Relaxed surfaces of RuIr2 (P-3m1)

Miller indices refer to the conventional cell with roughly a = 2.7 Å, c = 6.6 Å. A slab's termination, or an adsorbate's site, needn't be the most stable one. Unless it was free, the lattice is the bulk crystal's, which may come from another functional.

A (01-11) slab (14 Ir and 7 Ru atoms), relaxed in r2SCAN:
21
Lattice="2.7012 0 0 -1.3506 7.0349 0 0 0 27.6806" pbc="T T F"
Ru 0 0.003 7.308
Ir 1.35 2.33 7.278
Ir 0 4.709 7.27
Ru 1.351 0.784 9.399
Ir 1.351 5.5 9.413
Ir 0 3.088 9.457
Ru 0 1.561 11.64
Ir 1.35 3.868 11.64
Ir 0 6.283 11.607
Ir 0 0.018 13.829
Ru 1.351 2.334 13.84
Ir 0 4.649 13.851
Ir 1.351 0.799 16.04
Ru 0 3.107 16.041
Ir 1.35 5.419 16.073
Ir 0 1.58 18.223
Ru 1.35 3.884 18.282
Ir -0.001 6.202 18.267
Ir 1.351 2.338 20.402
Ru 0 4.664 20.373
Ir 1.351 6.993 20.41

A (0001) slab (4 Ir and 2 Ru atoms), relaxed in r2SCAN:
6
Lattice="2.7012 0 0 -1.3506 2.3393 0 0 0 25.4073" pbc="T T F"
Ir 1.351 0.78 7.255
Ru 0 0 9.389
Ir 0 1.56 11.558
Ir 1.351 0.78 13.849
Ru 0 0 16.018
Ir 0 1.56 18.153

A (12-31) slab (24 Ir and 12 Ru atoms), relaxed in r2SCAN:
36
Lattice="7.1468 0 0 -2.5524 6.6932 0 0 0 24.0701" pbc="T T F"
Ir 0.469 4.609 7.349
Ru 4.564 0.154 7.359
Ir 6.076 2.369 7.361
Ir 5.129 4.72 8.144
Ru 2.09 0.183 8.175
Ir 3.599 2.42 8.152
Ru 6.631 0.341 8.932
Ir 1.064 2.527 8.905
Ir 2.578 4.823 8.878
Ru 4.071 0.488 9.837
Ir 5.607 2.667 9.891
Ir -0.01 4.973 9.871
Ru 1.521 0.603 10.731
Ir 4.565 5.094 10.732
Ir 3.042 2.795 10.754
Ru 6.135 0.699 11.576
Ir 0.501 2.9 11.602
Ir 2.033 5.207 11.588
Ru 3.564 0.819 12.494
Ir 5.114 3.004 12.482
Ir -0.501 5.312 12.468
Ru 1.032 0.915 13.339
Ir 2.582 3.118 13.338
Ir 4.105 5.416 13.316
Ru 5.628 1.031 14.233
Ir 0.01 3.239 14.199
Ir 1.54 5.544 14.18
Ru 3.068 1.178 15.138
Ir 4.568 3.388 15.192
Ir -1.064 5.685 15.165
Ru 0.462 1.335 15.895
Ir 2.017 3.491 15.926
Ir 3.548 5.791 15.918
Ru 5.135 1.365 16.711
Ir -0.469 3.603 16.721
Ir 1.07 5.842 16.709

A (13-42) slab (34 Ir and 17 Ru atoms), relaxed in r2SCAN:
51
Lattice="8.1183 0 0 2.7256 8.1102 0 0 0 24.6215" pbc="T T F"
Ir 1.345 2.331 7.346
Ir 4.066 2.331 7.337
Ru 6.782 2.335 7.358
Ir 2.732 4.526 7.925
Ru 5.421 4.462 7.946
Ir 8.104 4.489 7.927
Ir 6.767 6.712 8.543
Ir 9.505 6.739 8.538
Ru 4.061 6.723 8.575
Ir 5.437 0.882 9.039
Ir 2.687 0.843 9.072
Ru 8.117 0.89 9.094
Ru 6.774 3.156 9.746
Ir 1.326 3.124 9.801
Ir 4.092 3.177 9.773
Ru 5.426 5.44 10.398
Ir 2.743 5.456 10.422
Ir 8.095 5.408 10.454
Ru 4.084 7.677 11.026
Ir 9.508 7.702 11.03
Ir 6.754 7.661 11.051
Ir 2.681 1.788 11.67
Ir 5.444 1.832 11.651
Ru 8.126 1.8 11.671
Ir 9.438 4.031 12.321
Ir 4.102 4.073 12.301
Ru 6.77 4.052 12.311
Ir 2.741 6.316 12.951
Ru 5.414 6.304 12.951
Ir 8.096 6.272 12.97
Ru 1.338 0.427 13.595
Ir 4.032 0.402 13.591
Ir 6.787 0.443 13.571
Ir 2.679 2.648 14.199
Ir 5.445 2.696 14.168
Ru 8.114 2.664 14.224
Ir 9.449 4.927 14.849
Ir 4.096 4.98 14.821
Ru 6.766 4.947 14.875
Ru 5.424 7.213 15.528
Ir 2.735 7.261 15.55
Ir 8.103 7.222 15.583
Ru 1.361 1.38 16.047
Ir 4.035 1.365 16.084
Ir 6.774 1.391 16.079
Ir 2.69 3.578 16.697
Ir 5.437 3.615 16.694
Ru 8.119 3.641 16.676
Ir 4.077 5.772 17.276
Ru 6.758 5.769 17.264
Ir 9.475 5.772 17.284

A (13-42) slab (68 Ir and 34 Ru atoms), relaxed in r2SCAN:
102
Lattice="8.1183 0 0 -2.6671 16.2203 0 0 0 25.2582" pbc="T T F"
Ir 4.067 2.344 7.344
Ir 1.344 2.346 7.353
Ru 6.781 2.348 7.368
Ir -0.013 4.508 7.941
Ir 2.732 4.535 7.935
Ru 5.425 4.479 7.959
Ru 0.036 12.685 7.984
Ir 2.718 12.685 7.965
Ir 5.447 12.686 7.964
Ir 4.121 14.881 8.544
Ir 1.383 6.747 8.554
Ru 4.063 6.732 8.592
Ir 6.765 6.723 8.557
Ru -1.329 14.822 8.573
Ir 1.364 14.842 8.551
Ir 5.435 0.884 9.041
Ir 2.686 0.839 9.07
Ru -0.009 0.902 9.086
Ir 0.037 8.988 9.167
Ru 2.72 8.966 9.207
Ir 5.414 8.965 9.175
Ir -1.306 11.232 9.674
Ru 1.374 11.248 9.718
Ir 4.058 11.195 9.707
Ir 1.33 3.132 9.805
Ir 4.095 3.183 9.774
Ru 6.776 3.168 9.755
Ir 2.743 5.444 10.44
Ru 5.425 5.422 10.42
Ru 0.035 13.535 10.366
Ir 2.711 13.495 10.41
Ir 5.471 13.549 10.39
Ir -0.028 5.397 10.474
Ir 1.393 7.695 11.042
Ru 4.082 7.691 11.015
Ru -1.312 15.79 11.04
Ir 4.119 15.823 11.048
Ir 6.746 7.651 11.071
Ir 1.362 15.78 11.067
Ir 0.054 9.95 11.65
Ru 0.01 1.809 11.672
Ir 2.678 1.794 11.681
Ir 5.437 1.836 11.666
Ru 2.732 9.918 11.66
Ir 5.407 9.909 11.68
Ir 1.327 4.042 12.327
Ir 4.099 4.085 12.308
Ru 6.775 4.057 12.332
Ir 4.051 12.137 12.302
Ir -1.294 12.18 12.282
Ru 1.379 12.155 12.288
Ru 0.025 14.409 12.926
Ir 2.7 14.382 12.95
Ir 5.473 14.424 12.932
Ir -0.025 6.286 12.976
Ir 2.748 6.329 12.956
Ru 5.42 6.311 12.971
Ru 1.338 0.437 13.586
Ir 4.029 0.41 13.592
Ir 6.789 0.452 13.577
Ir -1.373 8.517 13.609
Ru 4.067 8.548 13.599
Ir 1.392 8.558 13.578
Ir 2.68 2.643 14.211
Ru -0.007 2.677 14.219
Ir 5.438 2.686 14.192
Ir 0.054 10.815 14.187
Ru 2.717 10.776 14.243
Ir 5.406 10.771 14.216
Ir 4.088 4.972 14.848
Ru 1.374 13.044 14.839
Ir 4.057 13.022 14.818
Ir -1.291 13.07 14.784
Ir 1.329 4.917 14.868
Ru 6.764 4.931 14.893
Ru 5.426 7.218 15.541
Ru 0.023 15.299 15.503
Ir 2.704 15.283 15.484
Ir 5.469 15.334 15.454
Ir -0.013 7.234 15.584
Ir 2.741 7.271 15.551
Ir -1.356 9.479 16.091
Ir 1.385 9.501 16.083
Ru 4.08 9.5 16.051
Ru 1.357 1.344 16.172
Ir 4.032 1.362 16.217
Ir 6.781 1.407 16.189
Ru 0.01 3.644 16.685
Ir 2.678 3.585 16.714
Ir 5.436 3.624 16.708
Ir 0.035 11.744 16.702
Ru 2.737 11.734 16.666
Ir 5.416 11.72 16.704
Ir 1.352 5.781 17.294
Ir 4.081 5.781 17.293
Ru 6.763 5.781 17.274
Ir 4.068 13.931 17.323
Ir -1.306 13.958 17.317
Ru 1.375 13.987 17.299
Ru 0.018 16.119 17.89
Ir 2.732 16.122 17.915
Ir 5.455 16.121 17.905

A (10-12) slab (16 Ir and 8 Ru atoms), relaxed in r2SCAN:
24
Lattice="2.7012 0 0 0 8.1183 0 0 0 27.8429" pbc="T T F"
Ir 1.351 1.359 7.313
Ir 1.351 4.092 7.319
Ru 1.351 6.754 7.327
Ir 0 2.75 9.147
Ru 0 5.433 9.093
Ir 0 8.098 9.096
Ir 1.351 6.752 11.041
Ir 1.351 1.395 11.079
Ru 1.351 4.065 11.076
Ir 0 5.404 12.948
Ir 0 0.047 12.985
Ru 0 2.733 12.96
Ru 1.351 1.37 14.883
Ir 1.351 4.056 14.858
Ir 1.351 6.817 14.895
Ru 0 0.038 16.767
Ir 0 2.708 16.764
Ir 0 5.469 16.802
Ir 1.351 1.353 18.696
Ir 1.351 4.124 18.747
Ru 1.351 6.788 18.75
Ir 0 0.011 20.524
Ir 0 2.744 20.529
Ru 0 5.468 20.516

A (11-23) slab (20 Ir and 10 Ru atoms), relaxed in r2SCAN:
30
Lattice="4.6787 0 0 2.3393 7.774 0 0 0 24.8305" pbc="T T F"
Ir 1.601 1.906 7.4
Ir 5.502 4.515 7.397
Ru 4.732 7.064 7.4
Ir 3.911 1.152 8.295
Ir 3.135 3.811 8.323
Ru 2.323 6.366 8.383
Ir 1.534 0.441 9.541
Ru 4.664 5.656 9.542
Ir 5.433 3.095 9.59
Ir 3.118 2.399 10.693
Ru 2.362 4.961 10.653
Ir 6.244 7.527 10.66
Ir 3.906 6.816 11.833
Ir 0.779 1.698 11.872
Ru 4.668 4.251 11.856
Ir 3.112 0.989 12.997
Ru 2.35 3.554 12.975
Ir 6.239 6.106 12.958
Ir 3.9 5.406 14.138
Ir 0.774 0.277 14.171
Ru 4.656 2.844 14.178
Ir 1.585 4.71 15.241
Ru 2.354 2.148 15.289
Ir 5.484 7.364 15.289
Ru 4.695 1.439 16.447
Ir 3.883 3.993 16.507
Ir 3.107 6.653 16.536
Ru 2.286 0.741 17.431
Ir 1.516 3.289 17.434
Ir 5.417 5.898 17.43

A (11-20) slab (40 Ir and 20 Ru atoms), relaxed in r2SCAN:
60
Lattice="8.1183 0 0 2.7256 7.6471 0 0 0 27.9261" pbc="T T F"
Ru 0 0 7.376
Ir 2.7 0.002 7.372
Ir 8.143 7.646 7.372
Ru 6.765 1.845 8.639
Ir 1.331 1.865 8.601
Ir 4.091 1.906 8.614
Ir 6.752 5.741 8.614
Ru 4.079 5.802 8.639
Ir 9.512 5.782 8.601
Ir 2.733 3.84 9.84
Ir 8.11 3.807 9.84
Ru 0 0 9.878
Ir 5.443 0.027 9.947
Ru 5.422 3.824 9.874
Ir 5.401 7.62 9.947
Ir 1.331 1.894 11.288
Ir 4.09 1.936 11.283
Ru 6.766 1.93 11.271
Ru 4.078 5.717 11.271
Ir 6.754 5.711 11.283
Ir 9.513 5.753 11.288
Ru 0 0 12.625
Ir 5.449 0.024 12.602
Ir 2.741 3.843 12.605
Ru 5.422 3.824 12.594
Ir 8.103 3.804 12.605
Ir 5.395 7.623 12.602
Ir 1.33 1.882 13.963
Ir 4.096 1.922 13.963
Ru 6.769 1.906 13.963
Ru 4.075 5.741 13.963
Ir 6.748 5.725 13.963
Ir 9.514 5.765 13.963
Ru 0 0 15.301
Ir 5.449 0.024 15.324
Ir 2.741 3.843 15.322
Ru 5.422 3.824 15.332
Ir 8.103 3.804 15.322
Ir 5.395 7.623 15.324
Ir 1.331 1.894 16.639
Ir 4.09 1.936 16.643
Ir 6.754 5.711 16.643
Ir 9.513 5.753 16.639
Ru 6.766 1.93 16.655
Ru 4.078 5.717 16.655
Ru 0 0 18.049
Ir 5.443 0.027 17.979
Ir 5.401 7.62 17.979
Ir 2.733 3.84 18.086
Ru 5.422 3.824 18.052
Ir 8.11 3.807 18.086
Ru 6.765 1.845 19.287
Ir 1.331 1.865 19.325
Ir 4.091 1.906 19.312
Ir 6.752 5.741 19.312
Ru 4.079 5.802 19.287
Ir 9.512 5.782 19.325
Ru 0 0 20.55
Ir 2.7 0.002 20.554
Ir 8.143 7.646 20.554

A (12-32) slab (24 Ir and 12 Ru atoms), relaxed in r2SCAN:
36
Lattice="7.1468 0 0 2.0419 6.8662 0 0 0 24.3694" pbc="T T F"
Ir 1.439 2.21 7.363
Ru 7.099 0.056 7.637
Ir 7.644 4.653 7.871
Ir 6.108 2.399 8.132
Ru 4.64 0.181 8.416
Ir 5.141 4.89 8.671
Ir 3.591 2.629 8.88
Ru 2.036 0.437 9.176
Ir 2.595 5.118 9.377
Ir 1.033 2.874 9.811
Ru 6.619 0.699 10.044
Ir 7.14 5.384 10.352
Ir 5.587 3.108 10.663
Ru 4.068 0.933 10.898
Ir 4.572 5.61 11.171
Ir 3.056 3.319 11.497
Ru 1.533 1.128 11.76
Ir 2.033 5.833 12.023
Ir 7.666 3.538 12.347
Ru 6.125 1.376 12.609
Ir 6.643 6.052 12.872
Ir 5.128 3.761 13.198
Ru 3.589 1.572 13.471
Ir 4.112 6.263 13.707
Ir 2.559 3.987 14.018
Ru 1.038 1.805 14.325
Ir 8.666 6.497 14.559
Ir 7.104 4.253 14.992
Ru 5.621 2.068 15.194
Ir 6.108 6.742 15.49
Ir 4.558 4.481 15.698
Ru 3.018 2.324 15.954
Ir 1.549 0.106 16.237
Ir 2.055 4.718 16.499
Ru 7.705 2.449 16.733
Ir 6.219 0.295 17.007

A (13-41) slab (64 Ir and 32 Ru atoms), relaxed in r2SCAN:
96
Lattice="9.7394 0 0 4.4951 13.3324 0 0 0 24.7517" pbc="T T F"
Ru 4.49 13.23 7.379
Ir 5.692 4.341 7.583
Ir 12.817 11.071 7.589
Ir 4.19 2.145 7.78
Ir 11.299 8.82 7.765
Ru 9.762 6.558 7.993
Ru 7.101 13.258 7.977
Ir 5.619 11.056 8.145
Ir 8.233 4.36 8.167
Ir 6.738 2.06 8.344
Ir 4.125 8.748 8.36
Ru 2.558 6.584 8.573
Ru 9.709 13.228 8.602
Ir 10.814 4.33 8.758
Ir 8.191 11.013 8.763
Ir 9.342 2.028 8.913
Ir 6.705 8.717 8.974
Ru 5.241 6.473 9.14
Ru 12.344 13.143 9.119
Ir 3.706 4.284 9.309
Ir 10.82 10.937 9.321
Ir 2.229 1.987 9.491
Ir 9.336 8.65 9.461
Ru 7.871 6.427 9.752
Ru 5.274 13.11 9.781
Ir 6.373 4.214 10.053
Ir 3.754 10.863 10.077
Ir 11.995 8.556 10.245
Ir 4.882 1.877 10.257
Ru 10.502 6.336 10.421
Ru 7.875 13.008 10.435
Ir 9.008 4.128 10.697
Ir 6.383 10.807 10.707
Ir 7.524 1.807 10.893
Ir 4.898 8.476 10.895
Ru 3.406 6.264 11.056
Ru 10.513 12.933 11.098
Ir 1.892 4.071 11.302
Ir 9.002 10.736 11.303
Ir 10.132 1.752 11.514
Ir 7.502 8.428 11.49
Ru 5.993 6.216 11.728
Ru 13.107 12.887 11.735
Ir 4.493 4.008 11.966
Ir 11.615 10.677 11.97
Ir 10.114 8.36 12.147
Ir 2.994 1.7 12.152
Ru 8.614 6.173 12.336
Ru 5.996 12.815 12.416
Ir 7.12 3.956 12.599
Ir 4.495 10.629 12.605
Ir 5.621 1.648 12.786
Ir 2.994 8.311 12.782
Ru 11.241 6.101 13.017
Ru 8.616 12.772 13.024
Ir 9.721 3.904 13.238
Ir 7.108 10.56 13.261
Ir 8.222 1.585 13.45
Ir 5.607 8.252 13.449
Ru 4.097 6.055 13.654
Ru 11.203 12.724 13.695
Ir 2.59 3.848 13.859
Ir 9.711 10.513 13.857
Ir 8.226 8.182 14.044
Ir 1.106 1.528 14.055
Ru 6.734 5.981 14.317
Ru 13.847 12.652 14.33
Ir 5.232 3.779 14.495
Ir 12.354 10.432 14.507
Ir 3.741 1.442 14.699
Ir 10.855 8.125 14.675
Ru 9.335 5.878 14.971
Ru 6.738 12.561 15
Ir 7.885 3.669 15.26
Ir 5.273 10.338 15.291
Ir 6.408 1.372 15.443
Ir 3.789 8.052 15.431
Ru 2.265 5.845 15.633
Ru 9.369 12.516 15.612
Ir 10.512 3.628 15.839
Ir 7.904 10.271 15.777
Ir 9.039 1.326 15.994
Ir 6.419 7.976 15.989
Ru 4.901 5.76 16.149
Ru 12.051 12.405 16.179
Ir 3.376 3.596 16.408
Ir 10.484 10.241 16.392
Ir 1.881 1.296 16.585
Ir 8.99 7.933 16.607
Ru 7.508 5.731 16.775
Ru 4.847 12.43 16.759
Ir 5.924 3.511 16.972
Ir 13.049 10.168 16.986
Ir 4.422 1.315 17.169
Ir 11.531 7.917 17.163
Ru 10.119 5.759 17.372

A (10-11) slab (14 Ir and 7 Ru atoms), relaxed in r2SCAN with the first 9 atoms held:
21
Lattice="2.7012 0 0 1.3506 7.0349 0 0 0 29.1163" pbc="T T F"
Ir 2.701 2.13 11.622
Ir 1.351 6.494 12.334
Ru 1.351 3.923 13.082
Ir 1.351 1.352 13.829
Ir 2.701 5.716 14.541
Ru 2.701 3.145 15.288
Ir 2.701 0.574 16.035
Ir 1.351 4.939 16.747
Ru 1.351 2.367 17.494
Ir 2.701 3.673 7.344
Ir 2.701 1.046 8.029
Ru 1.351 5.472 8.63
Ir 1.351 2.868 9.435
Ir 1.351 0.209 10.124
Ru 2.701 4.722 10.837
Ir 2.701 6.823 18.252
Ir 2.701 4.178 18.952
Ru 2.701 1.628 19.709
Ir 1.351 6.03 20.495
Ir 1.351 3.386 21.076
Ru 1.351 0.825 21.726

A (03-32) slab (56 Ir and 28 Ru atoms), relaxed in r2SCAN:
84
Lattice="2.7012 0 0 0 40.8922 0 0 0 25.0472" pbc="T T F"
Ru 0 0.133 7.357
Ir 1.351 22.906 7.54
Ir 1.351 2.333 7.554
Ir 0 25.161 7.748
Ir 0 4.694 7.779
Ru 1.351 27.461 8.037
Ru 1.351 7.004 8.083
Ir 0 9.302 8.294
Ir 0 29.775 8.258
Ir 1.351 11.672 8.548
Ir 1.351 32.135 8.494
Ru 0 13.972 8.845
Ru 0 34.448 8.798
Ir 1.351 36.77 9.045
Ir 1.351 16.278 9.055
Ir 0 39.101 9.176
Ir 0 18.64 9.284
Ru 1.351 0.524 9.478
Ru 1.351 20.942 9.461
Ir 0 23.254 9.737
Ir 0 2.851 9.812
Ir 1.351 5.229 9.995
Ir 1.351 25.704 9.974
Ru 0 7.545 10.236
Ru 0 27.997 10.189
Ir 1.351 9.831 10.549
Ir 1.351 30.289 10.505
Ir 0 32.689 10.711
Ir 0 12.224 10.767
Ru 1.351 14.533 11.007
Ru 1.351 34.996 10.959
Ir 0 16.819 11.302
Ir 0 37.293 11.302
Ir 1.351 19.227 11.501
Ir 1.351 39.681 11.48
Ru 0 21.514 11.686
Ru 0 1.085 11.775
Ir 1.351 23.811 12
Ir 1.351 3.363 12.061
Ir 0 26.22 12.236
Ir 0 5.774 12.279
Ru 1.351 8.058 12.543
Ru 1.351 28.517 12.505
Ir 0 10.355 12.811
Ir 0 30.801 12.768
Ir 1.351 12.764 13.047
Ir 1.351 33.211 12.986
Ru 0 35.49 13.272
Ru 0 15.061 13.361
Ir 1.351 17.348 13.547
Ir 1.351 37.787 13.567
Ir 0 19.756 13.745
Ir 0 40.175 13.745
Ru 1.351 22.042 14.04
Ru 1.351 1.579 14.089
Ir 0 3.886 14.336
Ir 0 24.35 14.281
Ir 1.351 6.286 14.542
Ir 1.351 26.744 14.498
Ru 0 29.03 14.811
Ru 0 8.577 14.858
Ir 1.351 10.871 15.073
Ir 1.351 31.346 15.052
Ir 0 33.724 15.235
Ir 0 13.321 15.31
Ru 1.351 15.633 15.586
Ru 1.351 36.051 15.569
Ir 0 17.935 15.763
Ir 0 38.366 15.871
Ir 1.351 20.297 15.992
Ir 1.351 40.698 16.002
Ru 0 2.127 16.249
Ru 0 22.603 16.203
Ir 1.351 24.903 16.499
Ir 1.351 4.44 16.553
Ir 0 6.8 16.789
Ir 0 27.273 16.753
Ru 1.351 9.114 17.01
Ru 1.351 29.571 16.964
Ir 0 11.414 17.299
Ir 0 31.881 17.268
Ir 1.351 13.669 17.507
Ir 1.351 34.242 17.494
Ru 0 36.442 17.691

A (02-23) slab (20 Ir and 10 Ru atoms), relaxed in r2SCAN:
30
Lattice="2.7012 0 0 -1.3506 15.0107 0 0 0 24.382" pbc="T T F"
Ir 1.351 2.172 7.291
Ru 1.351 14.984 7.639
Ir 0 12.692 7.938
Ir 1.351 10.357 8.301
Ru 0 8.087 8.665
Ir 1.351 5.788 8.963
Ir 0 3.434 9.202
Ru 1.351 1.092 9.583
Ir 1.351 13.795 9.944
Ir 0 11.425 10.35
Ru 1.351 9.135 10.64
Ir 0 6.85 10.966
Ir 1.351 4.467 11.339
Ru 0 2.189 11.655
Ir 0 14.914 11.986
Ir 1.351 12.523 12.396
Ru 0 10.238 12.727
Ir 1.351 7.96 13.043
Ir 0 5.577 13.416
Ru 1.351 3.292 13.742
Ir 0 1.002 14.032
Ir 0 13.643 14.438
Ru 1.351 11.335 14.799
Ir 0 8.993 15.18
Ir 1.351 6.639 15.419
Ru 0 4.34 15.717
Ir 1.351 2.07 16.081
Ir 1.351 14.745 16.444
Ru 0 12.453 16.743
Ir 1.351 10.255 17.091

A (01-16) slab (22 Ir and 11 Ru atoms), relaxed in r2SCAN:
33
Lattice="2.7012 0 0 0 15.525 0 0 0 27.6858" pbc="T T F"
Ir 1.351 1.693 7.365
Ir 0 3.775 8.287
Ru 0 0.07 8.919
Ir 1.351 5.864 9.272
Ru 1.351 2.122 9.854
Ir 0 7.958 10.288
Ir 1.351 13.95 10.508
Ru 0 4.257 10.879
Ir 1.351 10.048 11.254
Ir 0 0.491 11.494
Ru 1.351 6.344 11.881
Ir 0 12.195 12.127
Ir 1.351 2.605 12.477
Ru 0 8.479 12.882
Ir 1.351 14.298 13.191
Ir 0 4.723 13.494
Ru 1.351 10.575 13.843
Ir 0 0.902 14.192
Ir 1.351 6.851 14.494
Ru 0 12.67 14.804
Ir 1.351 3.019 15.209
Ir 0 8.955 15.558
Ru 1.351 14.806 15.804
Ir 0 5.133 16.192
Ir 1.351 11.102 16.432
Ru 0 1.368 16.807
Ir 1.351 7.199 17.178
Ir 0 13.191 17.397
Ru 1.351 3.502 17.832
Ir 1.351 15.286 18.413
Ru 0 5.555 18.767
Ir 0 1.85 19.399
Ir 1.351 3.931 20.32

A (20-23) slab (40 Ir and 20 Ru atoms), relaxed in r2SCAN:
60
Lattice="2.7012 0 0 0 30.0214 0 0 0 24.7596" pbc="T T F"
Ru 0 29.995 7.389
Ir 1.351 12.318 7.713
Ir 0 27.351 7.654
Ir 1.351 9.617 8.003
Ir 0 24.672 7.981
Ru 0 21.964 8.335
Ru 1.351 6.933 8.356
Ir 1.351 4.3 8.688
Ir 0 19.317 8.662
Ir 1.351 1.59 8.88
Ir 0 16.608 8.996
Ru 0 13.898 9.249
Ru 1.351 28.895 9.252
Ir 1.351 26.269 9.65
Ir 0 11.212 9.662
Ir 1.351 23.525 9.914
Ir 0 8.481 9.955
Ru 0 5.86 10.29
Ru 1.351 20.875 10.263
Ir 1.351 18.222 10.649
Ir 0 3.203 10.669
Ir 1.351 15.476 10.94
Ir 0 0.473 10.968
Ru 1.351 12.839 11.327
Ru 0 27.829 11.374
Ir 1.351 10.156 11.728
Ir 0 25.16 11.733
Ir 1.351 7.417 12.036
Ir 0 22.435 12.025
Ru 1.351 4.766 12.398
Ru 0 19.787 12.361
Ir 1.351 2.117 12.735
Ir 0 17.136 12.723
Ir 0 14.397 13.032
Ir 1.351 29.414 13.026
Ru 0 11.713 13.433
Ru 1.351 26.745 13.386
Ir 0 9.076 13.82
Ir 1.351 24.08 13.792
Ir 0 6.33 14.11
Ir 1.351 21.35 14.09
Ru 0 3.678 14.496
Ru 1.351 18.692 14.469
Ir 0 1.028 14.846
Ir 1.351 16.071 14.804
Ir 1.351 13.341 15.097
Ir 0 28.305 15.11
Ru 1.351 10.655 15.511
Ru 0 25.679 15.508
Ir 1.351 7.945 15.763
Ir 0 22.963 15.879
Ir 1.351 5.235 16.098
Ir 0 20.253 16.072
Ru 1.351 2.588 16.425
Ru 0 17.62 16.404
Ir 0 14.936 16.757
Ir 1.351 29.902 16.779
Ir 0 12.234 17.046
Ir 1.351 27.223 17.105
Ru 1.351 24.579 17.371

A (13-41) slab (32 Ir and 16 Ru atoms), relaxed in r2SCAN with the first 18 atoms held:
48
Lattice="7.1634 0 0 3.5651 9.0634 0 0 0 24.5331" pbc="T T F"
Ir 3.034 0.819 10.439
Ir 8.203 7.641 10.647
Ru 2.547 5.439 10.866
Ir 4.053 3.236 11.084
Ir 5.657 0.995 11.293
Ru 3.565 7.856 11.511
Ir 5.072 5.653 11.73
Ir 6.676 3.412 11.939
Ru 1.019 1.209 12.157
Ir 6.09 8.07 12.376
Ir 7.694 5.829 12.584
Ru 2.037 3.626 12.803
Ir 3.544 1.424 13.022
Ir 8.713 8.246 13.23
Ru 3.056 6.044 13.449
Ir 4.562 3.841 13.667
Ir 6.166 1.6 13.876
Ru 4.074 8.461 14.094
Ir 5.185 6.878 7.359
Ir 6.67 4.688 7.563
Ru 1.045 2.422 7.775
Ir 2.527 0.184 7.933
Ir 7.703 7.028 8.128
Ru 1.976 4.78 8.365
Ir 3.505 2.586 8.535
Ir 5.091 0.358 8.753
Ru 3.04 7.231 8.924
Ir 4.519 5.008 9.096
Ir 6.122 2.783 9.273
Ru 0.467 0.612 9.52
Ir 5.556 7.466 9.829
Ir 7.181 5.218 10.042
Ru 1.528 3.027 10.206
Ir 5.579 6.255 14.289
Ir 7.188 4.016 14.473
Ru 1.548 1.785 14.757
Ir 6.657 8.681 15.054
Ir 8.241 6.475 15.226
Ru 2.561 4.239 15.418
Ir 4.08 2.051 15.615
Ir 9.266 8.888 15.778
Ru 3.622 6.661 15.946
Ir 5.092 4.458 16.202
Ir 6.685 2.196 16.409
Ru 1.024 0.025 16.557
Ir 6.084 6.815 16.765
Ir 7.63 4.574 16.955
Ru 1.959 2.471 17.169

A (21-31) slab (24 Ir and 12 Ru atoms), relaxed in r2SCAN:
36
Lattice="7.1468 0 0 2.5524 6.6932 0 0 0 25.2201" pbc="T T F"
Ir 7.666 4.225 7.405
Ru 9.167 6.338 7.957
Ir 5.169 4.129 8.218
Ir 0.981 1.819 8.452
Ru 6.688 6.188 8.757
Ir 2.616 3.99 8.93
Ir 5.613 1.649 9.23
Ru 4.096 6.137 9.514
Ir 7.141 3.864 9.886
Ir 3.076 1.539 10.032
Ru 8.693 5.98 10.421
Ir 4.551 3.733 10.746
Ir 7.643 1.412 11.016
Ru 6.115 5.876 11.327
Ir 2.037 3.637 11.617
Ir 5.087 1.296 11.87
Ru 3.59 5.761 12.163
Ir 6.641 3.515 12.491
Ir 2.548 1.193 12.729
Ru 8.151 5.639 13.057
Ir 4.102 3.412 13.35
Ir 7.152 1.071 13.603
Ru 5.626 5.525 13.894
Ir 1.545 3.296 14.204
Ir 4.638 0.975 14.474
Ru 3.048 5.421 14.799
Ir 6.113 3.168 15.188
Ir 2.047 0.843 15.334
Ru 7.645 5.264 15.706
Ir 3.575 3.059 15.99
Ir 6.573 0.717 16.29
Ru 5.053 5.213 16.463
Ir 8.208 2.888 16.768
Ir 4.02 0.578 17.002
Ru 2.575 5.063 17.263
Ir 1.523 0.482 17.815

A (30-32) slab (56 Ir and 28 Ru atoms), relaxed in r2SCAN:
84
Lattice="2.7012 0 0 0 40.8922 0 0 0 25.0472" pbc="T T F"
Ru 0 40.875 7.399
Ir 1.351 4.511 7.613
Ir 1.351 24.989 7.626
Ir 0 9.001 7.862
Ir 0 29.453 7.887
Ru 1.351 13.472 8.141
Ru 1.351 33.94 8.178
Ir 0 38.421 8.327
Ir 1.351 1.936 8.428
Ir 0 17.992 8.363
Ir 1.351 22.454 8.567
Ru 0 6.433 8.687
Ru 0 26.898 8.741
Ir 1.351 10.969 8.937
Ir 1.351 31.424 8.955
Ir 0 15.398 9.174
Ir 0 35.871 9.193
Ru 1.351 19.912 9.414
Ru 1.351 40.318 9.49
Ir 0 3.935 9.766
Ir 0 24.406 9.786
Ir 1.351 8.36 9.986
Ir 1.351 28.816 10.016
Ru 0 12.888 10.219
Ru 0 33.333 10.249
Ir 1.351 17.391 10.505
Ir 1.351 37.872 10.521
Ir 0 1.388 10.734
Ir 0 21.836 10.729
Ru 1.351 5.933 10.978
Ru 1.351 26.386 11.03
Ir 0 10.453 11.275
Ir 0 30.907 11.295
Ir 1.351 14.853 11.508
Ir 1.351 35.322 11.521
Ru 0 19.405 11.717
Ru 0 39.834 11.819
Ir 1.351 3.442 12.033
Ir 1.351 23.907 12.05
Ir 0 7.869 12.246
Ir 0 28.328 12.285
Ru 1.351 12.378 12.507
Ru 1.351 32.831 12.54
Ir 0 16.882 12.763
Ir 0 37.34 12.801
Ir 1.351 0.876 13.015
Ir 1.351 21.303 12.997
Ru 0 5.375 13.228
Ru 0 25.804 13.33
Ir 1.351 9.887 13.526
Ir 1.351 30.357 13.54
Ir 0 14.302 13.752
Ir 0 34.756 13.772
Ru 1.351 18.824 14.017
Ru 1.351 39.276 14.07
Ir 0 2.929 14.314
Ir 0 23.373 14.318
Ir 1.351 7.337 14.526
Ir 1.351 27.819 14.542
Ru 0 11.877 14.798
Ru 0 32.321 14.828
Ir 1.351 16.394 15.031
Ir 1.351 36.849 15.062
Ir 0 0.382 15.281
Ir 0 20.804 15.261
Ru 1.351 4.891 15.557
Ru 1.351 25.297 15.633
Ir 0 9.339 15.854
Ir 0 29.811 15.873
Ir 1.351 13.785 16.093
Ir 1.351 34.24 16.11
Ru 0 18.312 16.306
Ru 0 38.777 16.36
Ir 1.351 22.756 16.48
Ir 1.351 2.381 16.619
Ir 0 6.789 16.72
Ir 0 27.218 16.685
Ru 1.351 11.269 16.87
Ru 1.351 31.738 16.906
Ir 0 15.756 17.16
Ir 0 36.209 17.186
Ir 1.351 20.221 17.421
Ir 1.351 40.699 17.434
Ru 0 4.335 17.648
